Relaxed structures from a DFT study of CHOH adsorbed on Mo(110) precovered with 7.1 F per nm²

They can include metastable forms and reference structures, such as a clean host or a free molecule. Learned potentials proposed many of the starting structures, and made any amorphous part.

A slab (CF8H2Mo64O), relaxed in rev-vdW-DF2 with the first 32 atoms held:
76
Lattice="10.9074 0 0 -3.6358 10.2836 0 0 0 22.5" pbc="T T F"
Mo 0 0 6
Mo 2.727 0 6
Mo 5.454 0 6
Mo 8.181 0 6
Mo -0.909 2.571 6
Mo 1.818 2.571 6
Mo 4.545 2.571 6
Mo 7.272 2.571 6
Mo -1.818 5.142 6
Mo 0.909 5.142 6
Mo 3.636 5.142 6
Mo 6.363 5.142 6
Mo -2.727 7.713 6
Mo 0 7.713 6
Mo 2.727 7.713 6
Mo 5.454 7.713 6
Mo 0.909 1.285 8.226
Mo 3.636 1.285 8.226
Mo 6.363 1.285 8.226
Mo 9.089 1.285 8.226
Mo 0 3.856 8.226
Mo 2.727 3.856 8.226
Mo 5.454 3.856 8.226
Mo 8.181 3.856 8.226
Mo -0.909 6.427 8.226
Mo 1.818 6.427 8.226
Mo 4.545 6.427 8.226
Mo 7.272 6.427 8.226
Mo -1.818 8.998 8.226
Mo 0.909 8.998 8.226
Mo 3.636 8.998 8.226
Mo 6.363 8.998 8.226
Mo -0.891 2.578 10.433
Mo 7.283 2.562 10.437
Mo 3.638 5.129 10.432
Mo 9.082 5.15 10.437
Mo 6.367 5.159 10.444
Mo 8.18 7.707 10.446
Mo -3.63 10.281 10.432
Mo 1.81 10.263 10.417
Mo 8.186 0.001 10.469
Mo 4.556 2.544 10.486
Mo 1.825 2.558 10.5
Mo 0.914 5.136 10.496
Mo 0.002 7.696 10.521
Mo 2.736 7.697 10.515
Mo 5.457 7.717 10.495
Mo -0.901 10.267 10.496
Mo 5.405 3.802 12.533
Mo 9.197 1.313 12.589
Mo 0.907 1.351 12.639
Mo 8.16 3.837 12.575
Mo -0.007 3.892 12.626
Mo 4.584 6.361 12.62
Mo -1.915 9.036 12.647
Mo 6.456 8.967 12.597
Mo 3.845 1.188 12.69
Mo 6.469 1.231 12.675
Mo 2.742 3.87 12.666
Mo 2.02 6.274 12.682
Mo 7.332 6.305 12.679
Mo -1.038 6.444 12.666
Mo 1.018 9.037 12.651
Mo 3.643 9.114 12.701
F -0.567 8.166 14.046
F 2.2 0.453 14.093
C 7.782 2.127 14.112
F 1.183 2.98 14.146
F 0.254 5.581 14.113
F 2.161 8.009 14.134
F 3.961 2.966 14.151
F 5.047 8.834 14.219
F 5.943 6.321 14.278
H 7.574 3.076 14.675
O 8.775 1.337 14.837
H 9.392 1.935 15.313

A slab (CF8H2Mo64O), relaxed in rev-vdW-DF2 with the first 32 atoms held:
76
Lattice="10.9074 0 0 -3.6358 10.2836 0 0 0 22.5" pbc="T T F"
Mo 0 0 6
Mo 2.727 0 6
Mo 5.454 0 6
Mo 8.181 0 6
Mo -0.909 2.571 6
Mo 1.818 2.571 6
Mo 4.545 2.571 6
Mo 7.272 2.571 6
Mo -1.818 5.142 6
Mo 0.909 5.142 6
Mo 3.636 5.142 6
Mo 6.363 5.142 6
Mo -2.727 7.713 6
Mo 0 7.713 6
Mo 2.727 7.713 6
Mo 5.454 7.713 6
Mo 0.909 1.285 8.226
Mo 3.636 1.285 8.226
Mo 6.363 1.285 8.226
Mo 9.089 1.285 8.226
Mo 0 3.856 8.226
Mo 2.727 3.856 8.226
Mo 5.454 3.856 8.226
Mo 8.181 3.856 8.226
Mo -0.909 6.427 8.226
Mo 1.818 6.427 8.226
Mo 4.545 6.427 8.226
Mo 7.272 6.427 8.226
Mo -1.818 8.998 8.226
Mo 0.909 8.998 8.226
Mo 3.636 8.998 8.226
Mo 6.363 8.998 8.226
Mo 0.018 0.037 10.403
Mo -0.892 2.566 10.441
Mo 3.628 5.12 10.45
Mo 6.359 5.143 10.45
Mo 2.732 7.7 10.444
Mo 8.195 0.005 10.507
Mo 1.833 2.578 10.462
Mo 4.545 2.559 10.453
Mo 7.28 2.569 10.454
Mo 0.916 5.128 10.452
Mo 9.059 5.167 10.473
Mo -2.729 7.726 10.494
Mo 0 7.716 10.481
Mo 5.463 7.719 10.476
Mo -0.895 10.28 10.473
Mo 1.84 10.279 10.524
Mo 4.568 6.469 12.537
Mo 0.992 1.175 12.632
Mo 3.615 1.416 12.625
Mo 8.239 3.738 12.601
Mo -0.13 3.881 12.584
Mo 5.442 3.922 12.593
Mo -0.872 6.272 12.646
Mo 1.702 6.436 12.643
Mo 6.5 8.999 12.643
Mo -1.784 9.123 12.646
Mo 6.343 1.265 12.651
Mo 8.985 1.334 12.669
Mo 2.915 3.865 12.702
Mo 1.018 8.807 12.702
Mo 7.18 6.457 12.781
Mo 3.569 8.92 12.751
F 1.049 2.926 14.038
F 10.287 0.554 14.124
F 6.976 4.494 14.124
F 7.572 0.324 14.155
F 4.882 0.971 14.221
F -2.136 6.669 14.246
C 6.065 7.67 14.219
F -0.426 8.931 14.242
F 2.457 5.309 14.259
O 4.497 7.637 14.41
H 4.163 7.222 15.236
H 6.464 7.692 15.246

A slab (CF8H2Mo64O), relaxed in rev-vdW-DF2 with the first 32 atoms held:
76
Lattice="10.9074 0 0 -3.6358 10.2836 0 0 0 22.5" pbc="T T F"
Mo 0 0 6
Mo 2.727 0 6
Mo 5.454 0 6
Mo 8.181 0 6
Mo -0.909 2.571 6
Mo 1.818 2.571 6
Mo 4.545 2.571 6
Mo 7.272 2.571 6
Mo -1.818 5.142 6
Mo 0.909 5.142 6
Mo 3.636 5.142 6
Mo 6.363 5.142 6
Mo -2.727 7.713 6
Mo 0 7.713 6
Mo 2.727 7.713 6
Mo 5.454 7.713 6
Mo 0.909 1.285 8.226
Mo 3.636 1.285 8.226
Mo 6.363 1.285 8.226
Mo 9.089 1.285 8.226
Mo 0 3.856 8.226
Mo 2.727 3.856 8.226
Mo 5.454 3.856 8.226
Mo 8.181 3.856 8.226
Mo -0.909 6.427 8.226
Mo 1.818 6.427 8.226
Mo 4.545 6.427 8.226
Mo 7.272 6.427 8.226
Mo -1.818 8.998 8.226
Mo 0.909 8.998 8.226
Mo 3.636 8.998 8.226
Mo 6.363 8.998 8.226
Mo 0.017 0.037 10.403
Mo -0.897 2.573 10.443
Mo 2.742 0.001 10.467
Mo 1.831 2.58 10.463
Mo 4.55 2.56 10.461
Mo 7.276 2.567 10.464
Mo 0.917 5.129 10.455
Mo 3.632 5.119 10.451
Mo 6.374 5.136 10.454
Mo 9.071 5.161 10.472
Mo -2.724 7.729 10.489
Mo 0.001 7.713 10.476
Mo 2.736 7.693 10.452
Mo 5.455 7.715 10.474
Mo 1.834 10.275 10.516
Mo 4.562 10.281 10.497
Mo 0.991 1.188 12.631
Mo 6.339 1.214 12.636
Mo 3.615 1.412 12.629
Mo 8.217 3.707 12.643
Mo -0.14 3.879 12.593
Mo 5.439 3.944 12.626
Mo 1.703 6.426 12.637
Mo 4.642 6.42 12.582
Mo -1.784 9.124 12.634
Mo 8.993 1.328 12.659
Mo 2.91 3.857 12.695
Mo -0.87 6.262 12.665
Mo 7.213 6.492 12.699
Mo 1.006 8.796 12.695
Mo 3.547 8.922 12.733
Mo 6.524 9.017 12.666
F 7.585 0.318 14.147
F 10.276 0.53 14.126
F 1.019 2.916 14.054
F 4.895 1.031 14.23
F 6.844 3.912 14.245
C 6.038 7.66 14.191
F -0.447 8.9 14.24
F 2.465 5.311 14.255
F -2.217 6.453 14.259
O 4.458 7.648 14.39
H 4.116 7.226 15.209
H 6.437 7.56 15.212

A slab (CF8H2Mo64O), relaxed in rev-vdW-DF2 with the first 32 atoms held:
76
Lattice="10.9074 0 0 -3.6358 10.2836 0 0 0 22.5" pbc="T T F"
Mo 0 0 6
Mo 2.727 0 6
Mo 5.454 0 6
Mo 8.181 0 6
Mo -0.909 2.571 6
Mo 1.818 2.571 6
Mo 4.545 2.571 6
Mo 7.272 2.571 6
Mo -1.818 5.142 6
Mo 0.909 5.142 6
Mo 3.636 5.142 6
Mo 6.363 5.142 6
Mo -2.727 7.713 6
Mo 0 7.713 6
Mo 2.727 7.713 6
Mo 5.454 7.713 6
Mo 0.909 1.285 8.226
Mo 3.636 1.285 8.226
Mo 6.363 1.285 8.226
Mo 9.089 1.285 8.226
Mo 0 3.856 8.226
Mo 2.727 3.856 8.226
Mo 5.454 3.856 8.226
Mo 8.181 3.856 8.226
Mo -0.909 6.427 8.226
Mo 1.818 6.427 8.226
Mo 4.545 6.427 8.226
Mo 7.272 6.427 8.226
Mo -1.818 8.998 8.226
Mo 0.909 8.998 8.226
Mo 3.636 8.998 8.226
Mo 6.363 8.998 8.226
Mo 2.728 0.005 10.445
Mo 9.968 2.533 10.426
Mo 0.921 5.145 10.444
Mo 7.272 10.275 10.444
Mo 1.812 2.569 10.462
Mo 4.515 2.594 10.479
Mo 7.281 2.559 10.472
Mo 3.623 5.145 10.508
Mo 6.376 5.138 10.492
Mo 9.078 5.136 10.488
Mo -2.707 7.697 10.487
Mo 0.016 7.705 10.46
Mo 2.731 7.721 10.457
Mo 5.477 7.703 10.463
Mo 1.831 10.276 10.461
Mo 4.536 10.274 10.472
Mo 0.071 3.856 12.525
Mo 3.7 1.17 12.61
Mo 6.204 1.301 12.638
Mo 0.886 1.378 12.62
Mo 5.529 3.709 12.642
Mo 4.576 6.557 12.58
Mo -1.748 8.913 12.595
Mo 0.76 9.005 12.622
Mo 6.312 9.118 12.607
Mo 9.29 1.306 12.659
Mo 8.098 3.849 12.702
Mo -0.839 6.345 12.694
Mo 1.847 6.419 12.668
Mo 7.273 6.359 12.719
Mo 3.798 8.978 12.677
Mo 2.787 3.969 12.798
F 2.406 1.9 14.123
F 1.89 8.1 14.144
F 7.627 8.338 14.081
F 7.004 0.156 14.19
C 0.32 5.117 14.202
F 8.56 5.644 14.223
F 8.64 2.515 14.26
F 4.251 3.972 14.304
F 5.793 6.235 14.256
O 1.802 5.18 14.503
H -0.206 5.218 15.164
H 2.064 5.54 15.38

A slab (CF8H2Mo64O), relaxed in rev-vdW-DF2 with the first 32 atoms held:
76
Lattice="10.9074 0 0 -3.6358 10.2836 0 0 0 22.5" pbc="T T F"
Mo 0 0 6
Mo 2.727 0 6
Mo 5.454 0 6
Mo 8.181 0 6
Mo -0.909 2.571 6
Mo 1.818 2.571 6
Mo 4.545 2.571 6
Mo 7.272 2.571 6
Mo -1.818 5.142 6
Mo 0.909 5.142 6
Mo 3.636 5.142 6
Mo 6.363 5.142 6
Mo -2.727 7.713 6
Mo 0 7.713 6
Mo 2.727 7.713 6
Mo 5.454 7.713 6
Mo 0.909 1.285 8.226
Mo 3.636 1.285 8.226
Mo 6.363 1.285 8.226
Mo 9.089 1.285 8.226
Mo 0 3.856 8.226
Mo 2.727 3.856 8.226
Mo 5.454 3.856 8.226
Mo 8.181 3.856 8.226
Mo -0.909 6.427 8.226
Mo 1.818 6.427 8.226
Mo 4.545 6.427 8.226
Mo 7.272 6.427 8.226
Mo -1.818 8.998 8.226
Mo 0.909 8.998 8.226
Mo 3.636 8.998 8.226
Mo 6.363 8.998 8.226
Mo 7.285 2.549 10.441
Mo 0.931 5.156 10.434
Mo -2.718 7.7 10.438
Mo -3.616 10.272 10.444
Mo 1.841 10.275 10.447
Mo -0.907 2.57 10.456
Mo 1.82 2.569 10.485
Mo 4.557 2.556 10.458
Mo -1.787 5.131 10.473
Mo 3.653 5.129 10.459
Mo 6.369 5.13 10.477
Mo 0.011 7.709 10.518
Mo 2.725 7.71 10.491
Mo 5.456 7.704 10.48
Mo -0.894 10.269 10.489
Mo 4.562 10.26 10.472
Mo 9.202 1.245 12.631
Mo 0.863 1.306 12.597
Mo 6.34 1.321 12.601
Mo 8.205 3.801 12.607
Mo 2.72 3.882 12.594
Mo 7.385 6.344 12.62
Mo 4.529 6.438 12.622
Mo 6.487 8.909 12.611
Mo 0.988 9.02 12.636
Mo 3.804 1.192 12.67
Mo 0.083 3.789 12.749
Mo 5.578 3.756 12.656
Mo 1.94 6.227 12.677
Mo -1.023 6.449 12.66
Mo -1.884 8.985 12.652
Mo 3.688 9.01 12.652
F 2.162 0.511 14.082
F 7.526 0.484 14.143
F 3.871 3.021 14.131
F 5.775 5.529 14.097
F 0.26 5.606 14.125
F 2.151 8.032 14.111
F -0.54 8.206 14.096
F 5.006 8.209 14.126
C 9.62 2.936 14.159
H 9.796 2.057 14.821
O 8.646 3.822 14.825
H 8.003 3.283 15.335

A slab (F8Mo64), relaxed in rev-vdW-DF2 with the first 32 atoms held:
72
Lattice="10.9074 0 0 -3.6358 10.2836 0 0 0 22.5" pbc="T T F"
Mo 0 0 6
Mo 2.727 0 6
Mo 5.454 0 6
Mo 8.181 0 6
Mo -0.909 2.571 6
Mo 1.818 2.571 6
Mo 4.545 2.571 6
Mo 7.272 2.571 6
Mo -1.818 5.142 6
Mo 0.909 5.142 6
Mo 3.636 5.142 6
Mo 6.363 5.142 6
Mo -2.727 7.713 6
Mo 0 7.713 6
Mo 2.727 7.713 6
Mo 5.454 7.713 6
Mo 0.909 1.285 8.226
Mo 3.636 1.285 8.226
Mo 6.363 1.285 8.226
Mo 9.089 1.285 8.226
Mo 0 3.856 8.226
Mo 2.727 3.856 8.226
Mo 5.454 3.856 8.226
Mo 8.181 3.856 8.226
Mo -0.909 6.427 8.226
Mo 1.818 6.427 8.226
Mo 4.545 6.427 8.226
Mo 7.272 6.427 8.226
Mo -1.818 8.998 8.226
Mo 0.909 8.998 8.226
Mo 3.636 8.998 8.226
Mo 6.363 8.998 8.226
Mo -0.888 2.559 10.444
Mo 4.54 2.564 10.439
Mo 7.278 2.581 10.444
Mo 5.472 0 10.502
Mo 8.182 0.006 10.488
Mo 10.906 0.001 10.453
Mo 1.817 2.57 10.463
Mo 0.928 5.129 10.464
Mo 3.637 5.123 10.473
Mo 6.361 5.143 10.472
Mo 9.071 5.163 10.47
Mo 0.014 7.713 10.492
Mo 2.727 7.694 10.455
Mo 5.459 7.712 10.459
Mo 8.178 7.709 10.487
Mo -0.891 10.277 10.466
Mo 6.341 1.285 12.632
Mo 3.593 1.383 12.583
Mo 8.25 3.73 12.605
Mo -0.121 3.882 12.6
Mo 5.452 3.875 12.601
Mo 4.574 6.518 12.566
Mo 3.697 8.92 12.608
Mo 6.519 8.949 12.644
Mo -1.788 9.121 12.621
Mo 1.016 1.185 12.656
Mo 8.962 1.343 12.655
Mo 2.926 3.875 12.697
Mo -0.829 6.259 12.66
Mo 1.713 6.46 12.678
Mo 7.233 6.569 12.731
Mo 0.993 8.844 12.722
F 7.524 0.256 14.109
F 10.233 0.462 14.094
F 4.841 0.564 14.078
F 1.006 2.908 14.07
F 6.937 4.472 14.095
F 2.514 5.306 14.245
F -2.194 6.538 14.236
F -0.512 8.769 14.232
